Relaxed structures: Zn0.3125Cd0.6875Te/Hg0.125Zn0.3125Cd0.5Mg0.0625Te on Zn0.375Cd0.625Te(001)

Each layer is strained to the substrate's lattice, and an alloy is one quasirandom cell.

Bulk Hg0.125Zn0.3125Cd0.5Mg0.0625Te, strained in its (001) plane (8 Cd, 2 Hg, 1 Mg, 16 Te and 5 Zn atoms), relaxed in r2SCAN+rVV10:
32
Lattice="8.9972 0 0 0 8.9972 0 0 0 12.8328" pbc="T T T"
Mg 4.525 0.025 0.859
Hg 8.967 0.005 0.89
Cd 4.528 4.488 0.903
Zn 8.975 4.48 0.928
Te 2.146 4.395 2.448
Te 2.29 0.101 2.481
Te 6.857 4.498 2.537
Te 6.711 8.995 2.572
Zn 2.206 2.245 4.003
Zn 6.784 2.245 4.004
Cd 2.218 6.744 4.008
Zn 6.794 6.75 4.003
Te 4.494 2.258 5.397
Te 8.995 2.146 5.511
Te 4.609 6.741 5.492
Te 8.9 6.853 5.599
Cd 4.511 0.031 7.14
Zn 8.986 0.025 7.127
Cd 4.51 4.467 7.124
Cd 8.98 4.472 7.104
Te 6.864 0.003 8.716
Te 2.135 8.995 8.693
Te 2.242 4.503 8.766
Te 6.749 4.504 8.792
Cd 2.199 2.235 10.417
Hg 6.797 2.231 10.431
Cd 2.204 6.762 10.435
Cd 6.788 6.766 10.449
Te 4.493 2.229 12.049
Te 4.494 6.78 12.081
Te 8.994 2.359 12.171
Te 0 6.628 12.194

A superlattice of the two layers (25 Cd, 3 Hg, 2 Mg, 48 Te and 18 Zn atoms), relaxed in r2SCAN:
96
Lattice="8.9972 0 0 0 8.9972 0 0 0 38.529" pbc="T T T"
Zn 8.948 0.044 0.7
Zn 4.547 0.055 0.671
Cd 4.544 4.464 0.711
Zn 8.941 4.45 0.722
Te 2.259 0.008 2.07
Te 6.738 0.118 2.235
Te 2.143 4.5 2.184
Te 6.843 4.397 2.346
Cd 2.235 2.219 3.832
Cd 2.233 6.788 3.822
Zn 6.757 2.228 3.87
Cd 6.759 6.787 3.878
Te 8.906 2.236 5.435
Te 4.584 2.25 5.411
Te 4.469 6.749 5.537
Te 0.026 6.753 5.564
Cd 0.019 0.043 7.193
Cd 4.471 0.045 7.183
Cd 0.018 4.448 7.2
Cd 4.474 4.454 7.192
Te 6.748 0.002 8.836
Te 2.238 0.117 8.927
Te 6.742 4.499 8.869
Te 2.249 4.391 8.957
Zn 2.232 2.237 10.531
Cd 6.77 2.233 10.541
Cd 2.226 6.769 10.53
Cd 6.772 6.768 10.537
Te 4.398 2.145 12.079
Te 0.103 2.25 12.149
Te 4.506 6.869 12.201
Te 8.99 6.751 12.275
Zn 0.009 0.043 13.68
Zn 4.497 0.05 13.718
Zn 0.009 4.459 13.671
Cd 4.504 4.467 13.679
Te 2.235 0.008 15.163
Te 6.773 0.118 15.184
Te 6.86 4.394 15.234
Te 2.147 4.497 15.214
Zn 6.8 2.251 16.802
Cd 6.791 6.762 16.797
Cd 2.215 2.242 16.893
Cd 2.206 6.76 16.878
Te 4.64 2.234 18.352
Te 8.868 2.343 18.471
Te 4.521 6.764 18.485
Te 8.972 6.632 18.597
Mg 4.557 0.044 20.053
Hg 8.936 0.03 20.104
Zn 8.941 4.446 20.127
Cd 4.552 4.452 20.113
Te 2.14 4.367 21.631
Te 2.295 0.119 21.659
Te 6.701 -0.001 21.821
Te 6.858 4.49 21.787
Zn 2.204 2.238 23.235
Cd 2.218 6.743 23.187
Zn 6.781 2.242 23.264
Zn 6.792 6.749 23.259
Te 4.485 2.256 24.654
Te 4.59 6.736 24.73
Te 0.005 2.143 24.768
Te 8.92 6.848 24.839
Cd 4.508 0.023 26.401
Zn 8.991 0.016 26.394
Cd 4.506 4.47 26.39
Cd 8.986 4.474 26.377
Te 2.137 8.994 27.977
Te 6.863 8.996 27.991
Te 2.246 4.499 28.056
Te 6.748 4.5 28.072
Cd 2.209 2.232 29.723
Hg 6.799 2.227 29.733
Cd 2.21 6.761 29.734
Cd 6.788 6.764 29.745
Te 4.498 2.202 31.376
Te 4.497 6.792 31.396
Te 0.003 2.365 31.487
Te 0.004 6.623 31.501
Hg 8.979 0.002 33.039
Cd 4.524 4.485 33.04
Mg 4.526 0.01 33.057
Zn 8.983 4.485 33.102
Te 2.163 4.407 34.632
Te 2.276 0.088 34.681
Te 6.839 4.505 34.699
Te 6.738 8.988 34.748
Zn 2.205 2.25 36.196
Zn 6.785 2.251 36.173
Cd 2.21 6.739 36.248
Zn 6.795 6.745 36.201
Te 4.506 2.181 37.59
Te 8.981 2.253 37.708
Te 4.626 6.837 37.724
Te 8.872 6.741 37.845
